Relaxed point defects in Ca2Hf7O16 (R-3)

Each is one defect in a periodic cell, named by the atoms that it adds and removes. Nearby atoms may have rearranged, and its site needn't be the most stable one. Unless it was free, the lattice is the bulk crystal's, which may come from another functional.

One O vacancy (Ca6Hf21O47), loosely relaxed in r2SCAN:
74
Lattice="-3.1636 -1.8265 -8.7851 -9.4909 -5.4796 0 -9.4909 5.4796 0" pbc="T T T"
Ca -12.648 -3.588 -8.766
Hf -15.825 -1.817 -8.779
Ca -9.505 1.832 -8.78
Ca -6.393 0.026 -8.748
O -11.774 -5.766 -7.749
O -14.972 -3.377 -7.694
O -8.631 -3.399 -7.725
O -17.604 -1.786 -7.702
O -11.286 -1.786 -7.705
O -4.931 -1.743 -7.738
O -14.891 -0.3 -7.705
O -8.567 -0.3 -7.698
O -11.786 2.078 -7.725
O -9.504 -5.484 -6.278
O -12.652 -3.648 -6.315
O -6.318 -3.643 -6.341
O -12.655 0 -6.253
O -6.331 0.005 -6.258
O -9.486 1.826 -6.308
Hf -11.482 -5.279 -5.794
Hf -14.65 -3.857 -5.77
Hf -8.322 -3.865 -5.785
Hf -18.171 -1.814 -5.768
Hf -11.838 -1.812 -5.757
Hf -5.506 -1.809 -5.779
Hf -14.638 0.206 -5.773
Hf -8.311 0.199 -5.76
Hf -11.486 1.614 -5.771
O -16.773 -3.337 -5.174
O -10.432 -3.332 -5.191
O -14.041 -1.9 -5.188
O -7.71 -1.903 -5.199
O -10.314 -0.25 -5.188
O -16.646 -0.241 -5.201
O -3.992 -0.248 -5.199
O -13.608 2.156 -5.198
O -10.879 3.575 -5.2
O -11.291 -5.406 -3.622
O -8.511 -3.971 -3.621
O -18.165 -1.574 -3.591
O -11.849 -1.555 -3.595
O -5.507 -1.584 -3.602
O -14.441 0.084 -3.591
O -8.112 0.056 -3.579
O -11.698 1.501 -3.593
O -5.332 1.514 -3.58
Hf -10.642 -3.502 -3.004
Hf -13.826 -2.029 -3.001
Hf -7.525 -2.037 -3.013
Hf -16.638 -0.001 -3.002
Hf -10.319 -0.025 -3.005
Hf -3.962 0.002 -3.005
Hf -13.826 2.043 -3.017
Hf -7.496 2.04 -3.009
Hf -10.671 3.444 -3
O -6.331 -3.646 -2.45
O -9.521 -1.864 -2.495
O -15.818 -1.826 -2.549
O -3.163 -1.821 -2.526
O -9.488 1.819 -2.481
O -12.595 -3.648 -2.405
O -13.602 -1.528 -1.064
O -7.271 -1.509 -1.082
O -10.862 -0.03 -1.067
O -4.553 -0.028 -1.082
O -13.515 1.574 -1.079
O -7.184 1.575 -1.075
O -17.149 -0.058 -1.05
O -10.427 3.892 -1.047
Ca -6.334 -3.655 -0.011
Ca -3.169 -1.822 -0.011
Hf -18.985 -0.005 -0.027
Hf -6.334 0.001 0
Ca -9.493 1.839 0

One O vacancy (Ca6Hf21O47, charge -2), loosely relaxed in r2SCAN:
74
Lattice="-3.1636 -1.8265 -8.7851 -9.4909 -5.4796 0 -9.4909 5.4796 0" pbc="T T T"
Hf -15.836 -1.808 -8.768
Ca -9.49 -5.453 -8.684
Ca -12.691 -0.048 -8.741
Hf -12.569 3.459 -8.656
Ca -6.461 0.034 -8.601
O -11.746 -5.793 -7.787
O -4.889 -1.629 -7.765
O -15.067 -3.404 -7.652
O -8.664 -3.405 -7.734
O -17.652 -1.766 -7.726
O -11.317 -1.749 -7.729
O -14.877 -0.356 -7.681
O -8.567 -0.293 -7.679
O -11.764 1.989 -7.694
O -6.293 -3.616 -6.656
O -12.684 -3.66 -6.584
O -9.492 1.82 -6.324
O -9.514 -5.464 -6.216
O -12.68 -0.01 -6.207
O -6.317 -0.023 -6.168
Hf -11.532 -5.202 -5.784
Hf -8.2 -3.864 -5.759
Hf -18.198 -1.815 -5.762
Hf -14.586 -3.873 -5.728
Hf -11.94 -1.888 -5.745
Hf -5.557 -1.903 -5.71
Hf -8.304 0.213 -5.727
Hf -14.691 0.312 -5.727
Hf -11.462 1.543 -5.676
O -10.367 -3.251 -5.348
O -16.645 -0.314 -5.265
O -16.783 -3.356 -5.151
O -14.075 -1.907 -5.195
O -7.777 -1.881 -5.232
O -3.971 -0.274 -5.199
O -10.314 -0.24 -5.162
O -13.536 2.193 -5.243
O -10.883 3.558 -5.198
O -11.185 -5.428 -3.585
O -8.614 -4.021 -3.603
O -18.167 -1.614 -3.615
O -11.836 -1.467 -3.574
O -5.526 -1.524 -3.568
O -14.37 0.053 -3.57
O -8.151 0.051 -3.56
O -11.655 1.501 -3.582
O -5.35 1.507 -3.495
Hf -10.797 -3.426 -3.322
Hf -7.483 -2.15 -3.074
Hf -16.579 0.083 -3.1
Hf -13.959 2.052 -3.07
Hf -13.768 -2.089 -3.019
Hf -10.274 -0.046 -2.982
Hf -3.879 0.095 -3.033
Hf -7.494 2.07 -2.999
Hf -10.683 3.424 -3.026
O -15.8 -1.788 -2.589
O -3.187 -1.81 -2.606
O -9.546 -1.953 -2.468
O -9.488 1.826 -2.405
O -6.357 -3.665 -2.165
O -12.402 -3.668 -2.112
O -13.615 -1.536 -1.064
O -7.291 -1.445 -1.126
O -17.32 -0.102 -1.147
O -4.553 -0.018 -1.089
O -13.462 1.572 -1.117
O -7.162 1.626 -1.055
O -10.461 3.97 -1.066
O -10.837 -0.057 -1.037
Ca -15.792 -1.827 -0.057
Ca -3.224 -1.818 -0.142
Ca -9.391 -1.66 -0.043
Hf -6.33 -0.008 -0.013

One O vacancy (Ca6Hf21O47, charge -4), loosely relaxed in r2SCAN:
74
Lattice="-3.1636 -1.8265 -8.7851 -9.4909 -5.4796 0 -9.4909 5.4796 0" pbc="T T T"
Ca -18.993 -0.008 -8.728
Ca -12.632 -0.031 -8.655
Ca -6.317 0.028 -8.65
O -11.69 -5.838 -7.706
O -15.036 -3.388 -7.69
O -8.653 -3.443 -7.706
O -17.592 -1.696 -7.703
O -11.221 -1.733 -7.683
O -4.969 -1.732 -7.706
O -8.482 -0.371 -7.689
O -14.832 -0.31 -7.702
O -11.891 2.054 -7.695
O -9.491 1.818 -6.654
O -12.657 -3.656 -6.647
O -15.807 1.83 -6.373
O -19.005 -0.021 -6.185
O -12.617 -0.02 -6.166
O -6.331 0.03 -6.164
Hf -8.309 -3.899 -5.76
Hf -5.528 -1.81 -5.756
Hf -14.604 0.231 -5.75
Hf -11.526 -5.191 -5.738
Hf -14.535 -3.87 -5.705
Hf -18.252 -1.913 -5.727
Hf -11.89 -1.926 -5.714
Hf -8.354 0.323 -5.711
Hf -11.374 1.602 -5.728
O -3.979 -0.325 -5.261
O -16.736 -3.281 -5.229
O -10.389 -3.311 -5.234
O -14.093 -1.878 -5.232
O -7.667 -1.931 -5.164
O -10.295 -0.308 -5.215
O -16.63 -0.215 -5.193
O -13.621 2.153 -5.197
O -10.938 3.593 -5.25
O -8.501 -3.976 -3.605
O -5.461 -1.595 -3.57
O -18.172 -1.503 -3.568
O -11.85 -1.526 -3.565
O -8.047 0.049 -3.551
O -14.45 0.119 -3.615
O -5.412 1.437 -3.577
O -11.238 -5.465 -3.543
O -11.761 1.509 -3.522
Hf -10.791 -3.437 -3.072
Hf -13.786 -2.171 -3.078
Hf -3.879 0.017 -3.077
Hf -10.244 0.102 -3.064
Hf -7.612 2.047 -3.081
Hf -10.683 3.364 -3.075
Hf -7.527 -2.061 -3.013
Hf -16.589 -0.011 -3.041
Hf -13.79 2.126 -3.016
O -15.807 -1.859 -2.632
O -9.521 -1.818 -2.629
O -6.321 -3.647 -2.402
O -12.663 -3.667 -2.143
O -9.483 1.843 -2.147
O -10.271 -3.895 -1.118
O -13.635 -1.453 -1.123
O -7.312 -1.529 -1.067
O -4.525 -0.213 -1.132
O -17.182 -0.104 -1.087
O -10.887 -0.094 -1.096
O -7.092 1.561 -1.111
O -13.43 1.689 -1.088
O -10.546 4.024 -1.122
Ca -15.8 -1.845 -0.149
Ca -9.514 -1.829 -0.139
Ca -3.148 -1.808 -0.003
Hf -12.655 -0.008 -0.003
Hf -6.306 0.008 -0.007
Hf -9.499 5.472 -0.018

One O vacancy (Ca6Hf21O47, charge -3, atomic moments summing to 0.6 μB), loosely relaxed in r2SCAN:
74
Lattice="-3.1636 -1.8265 -8.7851 -9.4909 -5.4796 0 -9.4909 5.4796 0" pbc="T T T"
Ca -15.798 1.834 -8.767
Ca -18.982 -0.004 -8.741
Ca -12.644 -0.026 -8.663
Ca -6.32 0.01 -8.696
O -11.691 -5.824 -7.717
O -15.023 -3.402 -7.708
O -8.653 -3.437 -7.697
O -17.582 -1.705 -7.699
O -11.234 -1.737 -7.696
O -4.966 -1.735 -7.701
O -8.493 -0.371 -7.694
O -14.838 -0.315 -7.691
O -11.891 2.062 -7.694
O -9.495 1.817 -6.652
O -12.656 -3.655 -6.555
O -15.805 1.829 -6.367
O -18.99 -0.027 -6.198
O -12.619 -0.006 -6.178
O -6.344 0.02 -6.182
Hf -11.5 -5.232 -5.772
Hf -8.308 -3.895 -5.757
Hf -5.526 -1.81 -5.756
Hf -14.585 -3.874 -5.741
Hf -18.247 -1.918 -5.73
Hf -11.866 -1.883 -5.741
Hf -14.606 0.232 -5.742
Hf -8.361 0.318 -5.717
Hf -11.373 1.607 -5.725
O -3.982 -0.288 -5.251
O -10.948 3.6 -5.259
O -16.728 -3.282 -5.236
O -10.419 -3.332 -5.221
O -14.058 -1.895 -5.224
O -7.664 -1.936 -5.156
O -10.297 -0.317 -5.218
O -16.626 -0.208 -5.183
O -13.627 2.153 -5.187
O -11.274 -5.448 -3.559
O -8.528 -3.976 -3.589
O -11.846 -1.572 -3.586
O -5.453 -1.579 -3.556
O -18.178 -1.499 -3.574
O -14.434 0.093 -3.603
O -8.042 0.052 -3.553
O -5.358 1.464 -3.606
O -11.762 1.509 -3.52
Hf -13.813 -2.123 -3.054
Hf -10.237 0.11 -3.06
Hf -7.622 2.048 -3.081
Hf -10.682 3.368 -3.081
Hf -10.739 -3.432 -3.043
Hf -7.52 -2.053 -3.006
Hf -16.605 -0.01 -3.034
Hf -3.897 -0.028 -3.048
Hf -13.788 2.116 -3.014
O -15.825 -1.857 -2.622
O -9.512 -1.805 -2.607
O -15.811 1.829 -2.426
O -12.661 -3.665 -2.234
O -9.483 1.852 -2.15
O -10.289 -3.883 -1.099
O -13.638 -1.461 -1.118
O -7.299 -1.539 -1.057
O -4.505 -0.209 -1.119
O -17.191 -0.096 -1.084
O -10.887 -0.086 -1.098
O -7.085 1.547 -1.127
O -13.435 1.682 -1.082
O -10.551 4.033 -1.131
Ca -15.813 -1.848 -0.141
Ca -9.508 -1.824 -0.096
Hf -12.654 0.002 -0.003
Hf -6.304 0.006 -0.008
Hf -9.503 5.459 -0.018

One O vacancy (Ca6Hf21O47, charge -1, atomic moments summing to 0.6 μB), loosely relaxed in r2SCAN:
74
Lattice="-3.1636 -1.8265 -8.7851 -9.4909 -5.4796 0 -9.4909 5.4796 0" pbc="T T T"
Ca -12.657 0.005 -8.779
Ca -6.328 -0.015 -8.769
Ca -9.479 -5.472 -8.73
O -11.718 -5.808 -7.699
O -14.975 -3.383 -7.701
O -8.533 -3.393 -7.697
O -5 -1.896 -7.701
O -17.623 -1.775 -7.735
O -11.249 -1.78 -7.696
O -8.546 -0.282 -7.734
O -14.946 -0.218 -7.7
O -11.785 2.06 -7.735
O -12.652 -3.653 -6.382
O -12.677 -0.004 -6.262
O -6.308 -0.032 -6.261
O -9.487 1.823 -6.34
O -9.472 -5.457 -6.244
Hf -11.459 -5.254 -5.764
Hf -14.64 -3.886 -5.771
Hf -5.595 -1.939 -5.756
Hf -18.175 -1.813 -5.784
Hf -11.859 -1.819 -5.765
Hf -8.291 0.205 -5.788
Hf -14.69 0.322 -5.753
Hf -11.486 1.596 -5.786
Hf -8.18 -3.879 -5.748
O -7.747 -1.899 -5.261
O -16.627 -0.292 -5.26
O -13.584 2.169 -5.267
O -16.77 -3.342 -5.209
O -10.494 -3.336 -5.153
O -14.01 -1.933 -5.166
O -10.313 -0.247 -5.201
O -3.967 -0.209 -5.168
O -10.871 3.578 -5.209
O -11.253 -5.415 -3.577
O -8.541 -3.988 -3.577
O -18.153 -1.591 -3.624
O -11.824 -1.557 -3.571
O -5.516 -1.573 -3.587
O -14.419 0.072 -3.584
O -8.107 0.065 -3.613
O -11.691 1.501 -3.621
O -5.386 1.495 -3.582
Hf -10.659 -3.439 -3.015
Hf -7.48 -2.088 -3.029
Hf -13.84 -2.03 -3.017
Hf -16.605 0.037 -3.034
Hf -10.291 -0.014 -3.022
Hf -3.969 -0.01 -3.03
Hf -13.881 2.036 -3.048
Hf -7.487 2.038 -3.029
Hf -10.678 3.436 -3.037
O -12.668 3.64 -2.566
O -12.654 -3.651 -2.478
O -15.822 -1.812 -2.543
O -9.474 -1.836 -2.531
O -9.484 1.823 -2.471
O -15.816 1.82 -2.277
O -13.578 -1.52 -1.075
O -7.254 -1.511 -1.08
O -17.247 -0.073 -1.112
O -10.842 -0.032 -1.061
O -4.531 -0.043 -1.087
O -13.467 1.556 -1.123
O -7.171 1.561 -1.087
O -10.431 3.941 -1.098
O -10.376 -3.91 -1.048
Ca -12.653 3.642 -0.052
Ca -15.824 -1.824 -0.023
Ca -9.485 -1.823 -0.012
Hf -12.654 0.021 -0.004
Hf -6.308 -0.01 0.001
Hf -9.504 5.459 0

One O vacancy (Ca12Hf42O95, charge +1, atomic moments summing to 0.6 μB), loosely relaxed in r2SCAN:
149
Lattice="6.3272 -10.9591 0 -3.1636 -9.1326 8.7851 -9.4909 -1.8265 -8.7851" pbc="T T T"
Hf -3.159 -12.784 -8.78
O -5.47 -8.882 -7.716
O -8.624 -3.396 -7.712
O -6.341 -10.963 -6.265
O -3.17 -9.127 -6.325
O -9.488 -5.479 -6.259
O -6.318 -3.649 -6.305
Hf -5.516 -12.776 -5.78
Hf -1.983 -10.751 -5.782
Hf -5.173 -9.346 -5.778
Hf -8.677 -7.298 -5.769
Hf -5.162 -5.286 -5.777
Hf -8.323 -3.865 -5.776
O -4.123 -14.285 -5.204
O -1.387 -12.853 -5.205
O -3.992 -11.2 -5.206
O -7.285 -8.808 -5.19
O -4.559 -7.383 -5.199
O -7.154 -5.729 -5.189
O -4.947 -16.36 -3.599
O -2.212 -14.932 -3.6
O -5.513 -12.532 -3.605
O 0.825 -12.54 -3.605
O -8.117 -10.881 -3.59
O -1.778 -10.874 -3.605
O 0.955 -9.451 -3.6
O -5.377 -9.449 -3.597
O -8.668 -7.051 -3.588
O -2.329 -7.027 -3.628
O -4.942 -5.394 -3.598
O -2.219 -3.967 -3.56
Hf -4.343 -14.397 -3.033
Hf -7.512 -12.985 -3.012
Hf -1.186 -12.988 -3.033
Hf -3.98 -10.954 -3.033
Hf 2.343 -10.973 -3.021
Hf -7.492 -8.916 -3.011
Hf -1.17 -8.918 -3.013
Hf -10.67 -7.498 -3.011
Hf -4.349 -7.491 -3.021
Hf -7.149 -5.479 -3.006
Hf -0.818 -5.481 -2.995
Hf -4.333 -3.437 -3.001
O -3.171 -12.779 -2.551
O -6.347 -14.616 -2.494
O -0.004 -14.605 -2.474
O -9.488 -9.122 -2.452
O -3.164 -9.112 -2.496
O -6.33 -7.296 -2.518
O -0.008 -7.311 -2.525
O -3.161 -1.817 -2.528
O -4.09 -17.935 -1.078
O -7.714 -16.479 -1.086
O -1.374 -16.438 -1.054
O -4.038 -14.864 -1.096
O -7.224 -12.505 -1.059
O -0.935 -12.484 -1.097
O -10.852 -10.997 -1.063
O -4.535 -10.981 -1.096
O 1.752 -11 -1.087
O -7.171 -9.402 -1.075
O -0.9 -9.4 -1.059
O -4.086 -7.001 -1.085
O 2.227 -7.031 -1.068
O -1.373 -5.516 -1.075
O -4.033 -3.894 -1.068
O -0.927 -1.528 -1.072
Ca -3.169 -12.779 -0.104
Ca -6.334 -18.269 -0.01
Hf -3.177 -16.412 0
Ca -6.324 -14.62 -0.011
Ca -0.004 -14.594 -0.006
Ca -9.484 -12.791 0.007
Ca 3.164 -12.781 -0.004
Hf -6.306 -10.956 -0.002
Hf -0.02 -10.972 -0.002
Ca -9.485 -9.125 -0.002
Ca -3.176 -9.126 -0.01
Ca 3.159 -9.14 -0.003
Ca -6.323 -7.287 -0.005
Ca -0.014 -7.31 0.009
Hf -3.166 -5.473 -0.002
Hf 3.158 -5.489 0.002
Ca -0.001 -3.654 0.01
O -5.395 -20.383 1.071
O -2.305 -17.968 1.084
O -4.959 -16.388 1.072
O -8.578 -14.917 1.074
O -2.32 -14.782 1.104
O -5.322 -12.513 1.103
O 0.851 -12.529 1.071
O -1.859 -11.047 1.105
O -8.085 -10.931 1.082
O 4.538 -10.917 1.071
O -5.395 -9.42 1.073
O 0.894 -9.448 1.086
O -2.3 -7.033 1.074
O 1.37 -5.451 1.078
O -4.948 -5.449 1.072
O -2.235 -3.947 1.073
O -3.157 -20.085 2.515
O -6.349 -14.618 2.504
O 0.013 -14.619 2.503
O 3.159 -12.786 2.462
O -3.164 -9.109 2.505
O -6.333 -7.294 2.478
O -0.004 -7.315 2.484
Hf -2.007 -18.469 3.01
Hf -5.539 -16.44 2.998
Hf 0.828 -16.425 3.008
Hf 4.352 -14.41 3.007
Hf -5.218 -13.006 3.049
Hf 1.184 -13.006 2.999
Hf -8.671 -10.942 3.009
Hf -5.146 -8.901 3
Hf 1.178 -8.937 3.017
Hf -1.999 -7.501 3.009
Hf -1.948 -14.446 3.051
Hf -2.333 -10.894 3.051
O -3.985 -14.71 3.548
O -4.424 -11.108 3.549
O -4.119 -17.923 3.583
O -1.405 -16.488 3.584
O 2.341 -14.862 3.585
O -7.251 -12.453 3.584
O -1.088 -12.531 3.55
O 1.757 -11.042 3.591
O -7.139 -9.386 3.586
O -0.838 -9.41 3.59
O -4.114 -6.976 3.587
O -1.386 -5.549 3.593
O 0.815 -16.198 5.187
O -1.782 -14.552 5.228
O 0.918 -13.114 5.159
O -2.326 -10.706 5.23
O -4.923 -9.08 5.156
O -2.201 -7.633 5.19
Hf 2.006 -18.064 5.769
Hf -1.181 -16.65 5.786
Hf 2.333 -14.627 5.763
Hf -1.172 -12.58 5.794
Hf -4.335 -11.164 5.792
Hf -0.811 -9.135 5.793
O 3.16 -16.439 6.249
O 0.009 -18.285 6.31
O -3.164 -12.786 6.333
O 0.006 -10.964 6.269
O 2.311 -18.531 7.7
O -0.869 -13.048 7.715

One O vacancy (Ca6Hf21O47, charge +2), loosely relaxed in HSE06:
74
Lattice="-3.1636 -1.8265 -8.7851 -9.4909 -5.4796 0 -9.4909 5.4796 0" pbc="T T T"
Ca -12.647 -3.649 -8.767
Hf -15.828 -1.78 -8.781
Hf -9.462 -1.848 -8.778
Ca -6.347 -0.014 -8.784
Hf -12.675 3.628 -8.776
O -11.795 -5.803 -7.683
O -14.923 -3.303 -7.695
O -17.605 -1.764 -7.707
O -11.226 -1.842 -7.686
O -8.57 -0.301 -7.714
O -11.804 2.066 -7.722
O -8.464 -3.367 -7.632
O -5.012 -1.969 -7.642
O -15.001 -0.157 -7.644
O -9.495 1.828 -6.365
O -9.528 -5.497 -6.276
O -12.653 -3.652 -6.26
O -12.619 -0.026 -6.29
O -6.328 0.042 -6.298
Hf -11.492 -5.295 -5.775
Hf -14.661 -3.828 -5.785
Hf -18.228 -1.839 -5.816
Hf -11.807 -1.825 -5.772
Hf -8.303 0.266 -5.817
Hf -11.445 1.571 -5.816
Hf -8.509 -3.838 -5.693
Hf -5.41 -1.673 -5.702
Hf -14.564 0.039 -5.703
O -16.785 -3.3 -5.23
O -10.431 -3.325 -5.176
O -7.391 -2.159 -5.233
O -14.043 -1.884 -5.184
O -10.28 -0.255 -5.222
O -4.003 -0.26 -5.193
O -16.579 0.17 -5.232
O -13.98 2.002 -5.246
O -10.909 3.553 -5.235
O -18.132 -1.503 -3.707
O -8.065 0.005 -3.694
O -11.763 1.493 -3.696
O -11.289 -5.39 -3.608
O -11.821 -1.585 -3.597
O -5.363 1.512 -3.617
O -8.605 -3.946 -3.496
O -5.461 -1.541 -3.518
O -14.42 0.015 -3.52
Hf -10.665 3.477 -3.059
Hf -13.838 -2.015 -2.957
Hf -7.485 -2.034 -2.978
Hf -16.66 0.012 -2.996
Hf -10.332 -0.015 -3.027
Hf -3.975 -0.003 -2.978
Hf -13.84 2.017 -3.015
Hf -7.454 2.004 -3.044
Hf -10.661 -3.436 -2.942
O -9.476 1.832 -2.626
O -12.632 3.636 -2.557
O -15.85 -1.837 -2.522
O -9.489 -1.791 -2.48
O -15.821 1.817 -2.489
O -12.666 -3.642 -2.43
O -17.218 -0.025 -1.067
O -4.51 -0.048 -1.06
O -10.881 0.073 -1.087
O -7.195 1.494 -1.116
O -13.538 1.585 -1.085
O -10.382 3.937 -1.127
O -10.411 -3.915 -1.013
O -7.202 -1.584 -1.038
O -13.585 -1.508 -1.043
Ca -15.832 -1.827 -0.053
Ca -12.647 3.644 -0.125
Ca -15.801 1.817 -0.011
Ca -9.486 1.844 -0.04

One O vacancy (Ca6Hf21O47, charge +1, atomic moments summing to 0.5 μB), loosely relaxed in HSE06:
74
Lattice="-3.1636 -1.8265 -8.7851 -9.4909 -5.4796 0 -9.4909 5.4796 0" pbc="T T T"
Ca -12.657 -3.654 -8.771
Hf -15.824 -1.798 -8.783
Hf -9.469 -1.838 -8.781
Hf -12.68 3.63 -8.78
O -11.787 -5.791 -7.698
O -8.49 -3.387 -7.672
O -14.934 -3.335 -7.701
O -5.019 -1.93 -7.68
O -17.607 -1.781 -7.713
O -11.242 -1.836 -7.695
O -8.567 -0.302 -7.714
O -14.973 -0.177 -7.677
O -11.8 2.075 -7.718
O -9.523 -5.488 -6.286
O -12.657 -3.655 -6.253
O -12.633 -0.025 -6.289
O -6.323 0.025 -6.295
O -9.493 1.824 -6.333
Hf -11.49 -5.295 -5.776
Hf -14.666 -3.841 -5.777
Hf -18.189 -1.821 -5.795
Hf -11.816 -1.824 -5.771
Hf -8.303 0.218 -5.793
Hf -11.479 1.594 -5.794
Hf -8.385 -3.874 -5.735
Hf -5.504 -1.769 -5.74
Hf -14.6 0.16 -5.739
O -16.786 -3.325 -5.203
O -10.411 -3.329 -5.191
O -7.594 -1.974 -5.235
O -14.059 -1.87 -5.194
O -4.013 -0.285 -5.202
O -10.301 -0.247 -5.197
O -16.644 -0.095 -5.235
O -13.738 2.073 -5.244
O -10.885 3.564 -5.21
O -11.29 -5.396 -3.612
O -8.556 -3.959 -3.55
O -18.148 -1.554 -3.643
O -11.824 -1.589 -3.601
O -5.495 -1.586 -3.569
O -8.094 0.041 -3.629
O -14.441 0.058 -3.566
O -11.723 1.499 -3.638
O -5.367 1.51 -3.614
Hf -10.662 -3.442 -2.988
Hf -13.84 -2.021 -2.998
Hf -7.503 -2.037 -2.984
Hf -16.649 -0.005 -2.998
Hf -10.314 -0.011 -3.015
Hf -3.981 -0.005 -3.015
Hf -13.834 2.027 -3.015
Hf -7.478 2.021 -3.027
Hf -10.673 3.452 -3.041
O -12.65 3.647 -2.553
O -12.664 -3.648 -2.464
O -15.832 -1.833 -2.523
O -9.495 -1.815 -2.496
O -15.823 1.816 -2.466
O -9.483 1.828 -2.536
O -13.574 -1.505 -1.073
O -17.222 -0.039 -1.074
O -10.868 0.025 -1.07
O -4.536 -0.043 -1.09
O -7.187 1.524 -1.094
O -13.523 1.573 -1.092
O -10.407 3.943 -1.111
O -10.397 -3.926 -1.049
O -7.225 -1.567 -1.049
Ca -12.657 3.648 -0.094
Ca -15.823 -1.83 -0.018
Ca -15.808 1.814 -0.006
Ca -9.489 1.837 -0.018
Ca -3.181 1.818 -0.01

One O vacancy (Ca6Hf21O47), loosely relaxed in HSE06:
74
Lattice="-3.1636 -1.8265 -8.7851 -9.4909 -5.4796 0 -9.4909 5.4796 0" pbc="T T T"
Ca -12.656 -3.651 -8.776
Hf -15.821 -1.804 -8.782
Hf -9.468 -1.825 -8.78
Ca -18.973 -0.005 -8.769
Ca -6.336 -0.006 -8.78
Hf -12.674 3.63 -8.778
O -11.749 -5.81 -7.697
O -14.964 -3.356 -7.697
O -8.496 -3.384 -7.69
O -5.016 -1.922 -7.692
O -17.618 -1.778 -7.728
O -11.237 -1.797 -7.69
O -8.553 -0.285 -7.725
O -14.97 -0.18 -7.691
O -11.789 2.068 -7.726
O -9.495 -5.467 -6.269
O -12.652 -3.654 -6.345
O -12.66 -0.012 -6.272
O -6.314 -0.003 -6.279
O -9.488 1.826 -6.332
Hf -11.468 -5.266 -5.77
Hf -14.644 -3.869 -5.771
Hf -8.255 -3.879 -5.759
Hf -5.569 -1.873 -5.76
Hf -18.176 -1.808 -5.788
Hf -11.845 -1.819 -5.765
Hf -8.296 0.207 -5.783
Hf -14.658 0.278 -5.764
Hf -11.487 1.599 -5.785
O -16.643 -0.227 -5.251
O -13.627 2.136 -5.255
O -16.783 -3.341 -5.195
O -10.472 -3.337 -5.157
O -14.012 -1.919 -5.165
O -7.696 -1.912 -5.25
O -10.312 -0.234 -5.187
O -3.987 -0.226 -5.176
O -10.864 3.572 -5.198
O -11.268 -5.404 -3.59
O -8.513 -3.957 -3.59
O -18.146 -1.567 -3.62
O -11.822 -1.565 -3.579
O -5.51 -1.614 -3.601
O -14.462 0.09 -3.604
O -8.098 0.052 -3.604
O -11.709 1.502 -3.614
O -5.38 1.501 -3.594
Hf -10.66 -3.438 -3.007
Hf -13.838 -2.024 -3.018
Hf -7.501 -2.045 -2.994
Hf -16.635 -0.001 -3.008
Hf -10.304 -0.011 -3.013
Hf -3.974 -0.004 -3.03
Hf -13.839 2.036 -3.023
Hf -7.479 2.03 -3.026
Hf -10.672 3.449 -3.037
O -3.167 -1.827 -2.556
O -12.658 -3.646 -2.488
O -15.818 -1.823 -2.528
O -9.488 -1.828 -2.506
O -9.482 1.828 -2.511
O -15.82 1.819 -2.401
O -10.384 -3.923 -1.051
O -13.566 -1.502 -1.083
O -7.239 -1.539 -1.058
O -17.234 -0.053 -1.092
O -10.85 0.001 -1.056
O -4.541 -0.036 -1.098
O -7.18 1.545 -1.086
O -13.497 1.566 -1.108
O -10.417 3.942 -1.102
Ca -12.654 3.652 -0.084
Ca -9.487 1.838 0
Ca -6.331 3.653 -0.003

One O vacancy (Ca6Hf21O47, charge -1, atomic moments summing to 0.6 μB), relaxed in HSE06:
74
Lattice="-3.1636 -1.8265 -8.7851 -9.4909 -5.4796 0 -9.4909 5.4796 0" pbc="T T T"
Ca -12.658 0.005 -8.779
Ca -6.328 -0.013 -8.769
Ca -9.481 -5.473 -8.732
O -11.717 -5.815 -7.697
O -14.976 -3.382 -7.699
O -8.54 -3.394 -7.697
O -4.996 -1.891 -7.698
O -17.62 -1.772 -7.734
O -11.248 -1.777 -7.693
O -8.548 -0.286 -7.731
O -14.944 -0.22 -7.697
O -11.788 2.061 -7.734
O -12.65 -3.655 -6.385
O -12.678 -0.004 -6.254
O -6.311 -0.029 -6.256
O -9.487 1.824 -6.336
O -9.475 -5.458 -6.242
Hf -11.46 -5.255 -5.765
Hf -14.636 -3.887 -5.771
Hf -5.591 -1.931 -5.753
Hf -18.177 -1.812 -5.786
Hf -11.862 -1.82 -5.764
Hf -8.292 0.207 -5.789
Hf -14.688 0.316 -5.751
Hf -11.485 1.595 -5.787
Hf -8.189 -3.88 -5.748
O -7.737 -1.902 -5.26
O -16.63 -0.278 -5.26
O -13.593 2.162 -5.267
O -16.774 -3.347 -5.205
O -13.995 -1.947 -5.156
O -10.317 -0.241 -5.198
O -3.966 -0.193 -5.16
O -10.864 3.575 -5.205
O -10.51 -3.344 -5.144
O -11.257 -5.414 -3.58
O -8.536 -3.981 -3.58
O -18.149 -1.597 -3.629
O -11.82 -1.562 -3.573
O -5.511 -1.579 -3.589
O -14.427 0.073 -3.588
O -8.114 0.067 -3.618
O -11.687 1.507 -3.625
O -5.385 1.498 -3.583
Hf -10.66 -3.437 -3.011
Hf -7.478 -2.088 -3.029
Hf -13.838 -2.032 -3.016
Hf -16.603 0.037 -3.036
Hf -10.292 -0.015 -3.023
Hf -3.968 -0.01 -3.027
Hf -13.883 2.036 -3.048
Hf -7.487 2.038 -3.028
Hf -10.677 3.437 -3.038
O -12.667 3.639 -2.573
O -12.655 -3.652 -2.482
O -15.82 -1.812 -2.547
O -9.472 -1.836 -2.535
O -9.485 1.822 -2.476
O -15.817 1.82 -2.282
O -13.575 -1.516 -1.077
O -7.255 -1.507 -1.085
O -17.247 -0.076 -1.117
O -10.843 -0.034 -1.063
O -4.534 -0.043 -1.087
O -13.466 1.554 -1.126
O -7.17 1.561 -1.089
O -10.429 3.944 -1.102
O -10.373 -3.911 -1.048
Ca -12.652 3.643 -0.056
Ca -15.823 -1.825 -0.021
Ca -9.484 -1.825 -0.011
Hf -12.652 0.022 -0.002
Hf -6.31 -0.01 0.001
Hf -9.504 5.458 -0.001
